Relaxed structures: Pm-3m PrHg(100) on Fm-3m Cu(100)

4 cells of PrHg(100) on 9 of Cu(100), with [001] along [011]; the film is strained by −1.0% and −1.0% in the plane and +1.8% along its normal. The learned potential PET-MAD placed the film on the substrate, for up to three pairs of terminations. DFT then relaxed up to 6 Å on each side of the interface, with the rest of the substrate held and the rest of the film rigid, and the same atoms of each slab alone.

The interface (63 Cu, 16 Hg and 16 Pr atoms), relaxed in r2SCAN+rVV10:
95
Lattice="7.5718 0 0 0 7.5718 0 0 0 40.32" pbc="T T F"
Cu 0 2.523 6.738
Cu 2.524 2.523 6.738
Cu 5.048 2.523 6.738
Cu 0 5.047 6.738
Cu 2.524 5.047 6.738
Cu 5.048 5.047 6.738
Cu 0 7.57 6.738
Cu 2.524 7.57 6.738
Cu 5.048 7.57 6.738
Cu 1.261 1.261 8.456
Cu 3.785 1.261 8.456
Cu 6.309 1.261 8.456
Cu 1.261 3.784 8.456
Cu 3.785 3.784 8.456
Cu 6.309 3.784 8.456
Cu 1.261 6.308 8.456
Cu 3.785 6.308 8.456
Cu 6.309 6.308 8.456
Cu 0.001 0.001 10.234
Cu 2.525 0.001 10.234
Cu 5.048 0.001 10.234
Cu 0.001 2.525 10.234
Cu 2.525 2.525 10.234
Cu 5.048 2.525 10.234
Cu 0.001 5.049 10.234
Cu 2.525 5.049 10.234
Cu 5.048 5.049 10.234
Cu 1.262 1.262 11.988
Cu 3.786 1.262 11.988
Cu 6.31 1.262 11.988
Cu 1.262 3.786 11.988
Cu 3.786 3.786 11.988
Cu 6.31 3.786 11.988
Cu 1.262 6.31 11.988
Cu 3.786 6.31 11.988
Cu 6.31 6.31 11.988
Cu 2.521 2.546 13.771
Cu 5.073 2.547 13.78
Cu 7.557 2.547 13.783
Cu 2.521 5.031 13.773
Cu 5.073 5.031 13.782
Cu 7.557 5.03 13.784
Cu 2.52 7.57 13.76
Cu 5.072 7.57 13.77
Cu 7.557 7.57 13.774
Cu 1.235 1.292 15.482
Cu 3.814 1.289 15.459
Cu 1.235 6.281 15.495
Cu 3.815 6.284 15.471
Cu 6.319 1.295 15.571
Cu 1.234 3.791 15.591
Cu 3.82 3.791 15.568
Cu 6.319 6.28 15.584
Cu 6.322 3.793 15.686
Cu 2.534 0.006 17.063
Cu 5 0.008 17.221
Cu 2.539 2.476 17.232
Cu 0.048 0.009 17.262
Cu 2.541 5.097 17.256
Cu 5.005 2.478 17.411
Cu 5.007 5.099 17.439
Cu 0.051 2.481 17.465
Cu 0.052 5.098 17.496
Pr 2.379 3.722 19.793
Pr 2.4 7.498 19.759
Pr 6.199 7.5 19.793
Pr 6.181 3.723 19.85
Hg 0.532 1.807 21.72
Hg 4.275 1.808 21.714
Hg 0.532 5.637 21.724
Hg 4.275 5.637 21.719
Pr 2.41 3.726 23.683
Pr 6.196 3.724 23.682
Pr 2.404 7.512 23.72
Pr 6.19 7.511 23.683
Hg 0.515 1.832 25.644
Hg 4.301 1.832 25.644
Hg 0.515 5.618 25.644
Hg 4.301 5.618 25.644
Pr 2.408 3.725 27.59
Pr 6.193 3.725 27.59
Pr 2.408 7.511 27.59
Pr 6.193 7.511 27.59
Hg 0.524 1.835 29.625
Hg 4.31 1.835 29.625
Hg 0.524 5.621 29.625
Hg 4.31 5.621 29.625
Pr 2.414 3.718 31.629
Pr 6.2 3.718 31.629
Pr 2.414 7.504 31.629
Pr 6.2 7.504 31.629
Hg 0.523 1.824 33.477
Hg 4.309 1.824 33.477
Hg 0.523 5.61 33.477
Hg 4.309 5.61 33.477

The strained slab of Pm-3m PrHg(100) alone (16 Hg and 16 Pr atoms), relaxed in r2SCAN+rVV10:
32
Lattice="7.5718 0 0 0 7.5718 0 0 0 26.88" pbc="T T F"
Pr 2.427 7.526 6.72
Pr 2.427 3.739 6.765
Pr 6.219 3.742 6.799
Pr 6.218 7.528 6.753
Hg 0.55 1.829 8.442
Hg 4.307 1.829 8.432
Hg 0.55 5.654 8.441
Hg 4.307 5.654 8.431
Pr 2.426 3.745 10.586
Pr 6.21 3.741 10.584
Pr 2.428 7.531 10.59
Pr 6.211 7.527 10.587
Hg 0.532 1.85 12.504
Hg 4.318 1.85 12.504
Hg 0.532 5.636 12.504
Hg 4.318 5.636 12.504
Pr 2.425 3.743 14.45
Pr 6.211 3.743 14.45
Pr 2.425 7.529 14.45
Pr 6.211 7.529 14.45
Hg 0.541 1.853 16.485
Hg 4.327 1.853 16.485
Hg 0.541 5.639 16.485
Hg 4.327 5.639 16.485
Pr 2.432 3.736 18.489
Pr 6.218 3.736 18.489
Pr 2.432 7.522 18.489
Pr 6.218 7.522 18.489
Hg 0.54 1.842 20.337
Hg 4.326 1.842 20.337
Hg 0.54 5.628 20.337
Hg 4.326 5.628 20.337

The interface (63 Cu, 16 Hg and 16 Pr atoms), relaxed in r2SCAN+rVV10:
95
Lattice="7.5718 0 0 0 7.5718 0 0 0 40.32" pbc="T T F"
Cu 0 2.523 7.115
Cu 2.524 2.523 7.115
Cu 5.048 2.523 7.115
Cu 0 5.047 7.115
Cu 2.524 5.047 7.115
Cu 5.048 5.047 7.115
Cu 0 7.57 7.115
Cu 2.524 7.57 7.115
Cu 5.048 7.57 7.115
Cu 1.261 1.261 8.833
Cu 3.785 1.261 8.833
Cu 6.309 1.261 8.833
Cu 1.261 3.784 8.833
Cu 3.785 3.784 8.833
Cu 6.309 3.784 8.833
Cu 1.261 6.308 8.833
Cu 3.785 6.308 8.833
Cu 6.309 6.308 8.833
Cu 0.001 0.001 10.61
Cu 2.525 0.001 10.61
Cu 5.048 0.001 10.61
Cu 0.001 2.525 10.61
Cu 2.525 2.525 10.61
Cu 5.048 2.525 10.61
Cu 0.001 5.049 10.61
Cu 2.525 5.049 10.61
Cu 5.048 5.049 10.61
Cu 1.262 1.262 12.364
Cu 3.786 1.262 12.364
Cu 6.31 1.262 12.364
Cu 1.262 3.786 12.364
Cu 3.786 3.786 12.364
Cu 6.31 3.786 12.364
Cu 1.262 6.31 12.364
Cu 3.786 6.31 12.364
Cu 6.31 6.31 12.364
Cu 0.005 0 14.145
Cu 2.524 0 14.14
Cu 5.044 0 14.145
Cu 0.006 2.519 14.141
Cu 2.524 2.52 14.145
Cu 5.043 2.519 14.141
Cu 0.006 5.053 14.141
Cu 2.524 5.052 14.145
Cu 5.043 5.053 14.141
Cu 1.277 1.248 15.941
Cu 3.772 1.248 15.941
Cu 6.31 1.246 15.902
Cu 1.279 3.786 15.902
Cu 3.771 3.786 15.902
Cu 6.311 3.786 15.859
Cu 1.277 6.325 15.941
Cu 3.772 6.325 15.941
Cu 6.311 6.326 15.902
Cu 5.086 2.562 17.616
Cu 7.535 2.562 17.616
Cu 5.086 5.011 17.616
Cu 7.535 5.011 17.616
Cu 5.083 0.001 17.709
Cu 7.538 0.001 17.709
Cu 2.525 2.559 17.709
Cu 2.525 5.014 17.71
Cu 2.525 0.001 17.785
Hg 1.002 1.524 19.71
Hg 4.049 1.524 19.711
Hg 1.002 6.05 19.711
Hg 4.049 6.05 19.711
Pr 6.311 3.787 20.285
Pr 6.313 0.002 21.25
Pr 2.524 3.787 21.249
Pr 2.527 0.001 22.061
Hg 0.377 2.15 23.104
Hg 4.676 2.152 23.097
Hg 0.377 5.424 23.102
Hg 4.677 5.422 23.094
Pr 2.521 0.003 25.201
Pr 6.307 0.003 25.201
Pr 2.521 3.789 25.201
Pr 6.307 3.789 25.201
Hg 0.628 1.896 27.147
Hg 4.414 1.896 27.147
Hg 0.628 5.682 27.147
Hg 4.414 5.682 27.147
Pr 2.522 0.002 29.131
Pr 6.308 0.002 29.131
Pr 2.522 3.788 29.131
Pr 6.308 3.788 29.131
Hg 0.634 1.892 31.256
Hg 4.42 1.892 31.256
Hg 0.634 5.678 31.256
Hg 4.42 5.678 31.256
Pr 2.526 3.782 33.092
Pr 6.311 3.782 33.092
Pr 2.526 7.568 33.092
Pr 6.311 7.568 33.092

The strained slab of Pm-3m PrHg(100) alone (16 Hg and 16 Pr atoms), relaxed in r2SCAN+rVV10:
32
Lattice="7.5718 0 0 0 7.5718 0 0 0 26.88" pbc="T T F"
Hg 0.896 2.172 6.723
Hg 4.14 2.173 6.723
Hg 0.896 5.417 6.723
Hg 4.14 5.416 6.723
Pr 6.303 0.009 7.872
Pr 2.516 0.008 8.554
Pr 6.305 3.795 8.554
Pr 2.518 3.795 8.965
Hg 0.422 1.7 10.358
Hg 4.611 1.701 10.355
Hg 0.422 5.89 10.359
Hg 4.611 5.89 10.356
Pr 2.514 0.01 12.431
Pr 6.3 0.01 12.431
Pr 2.514 3.796 12.431
Pr 6.3 3.796 12.431
Hg 0.621 1.903 14.377
Hg 4.407 1.903 14.377
Hg 0.621 5.689 14.377
Hg 4.407 5.689 14.377
Pr 2.514 0.009 16.361
Pr 6.3 0.009 16.361
Pr 2.514 3.795 16.361
Pr 6.3 3.795 16.361
Hg 0.626 1.899 18.486
Hg 4.412 1.899 18.486
Hg 0.626 5.684 18.486
Hg 4.412 5.684 18.486
Pr 2.518 0.003 20.322
Pr 6.303 0.003 20.322
Pr 2.518 3.788 20.322
Pr 6.303 3.788 20.322
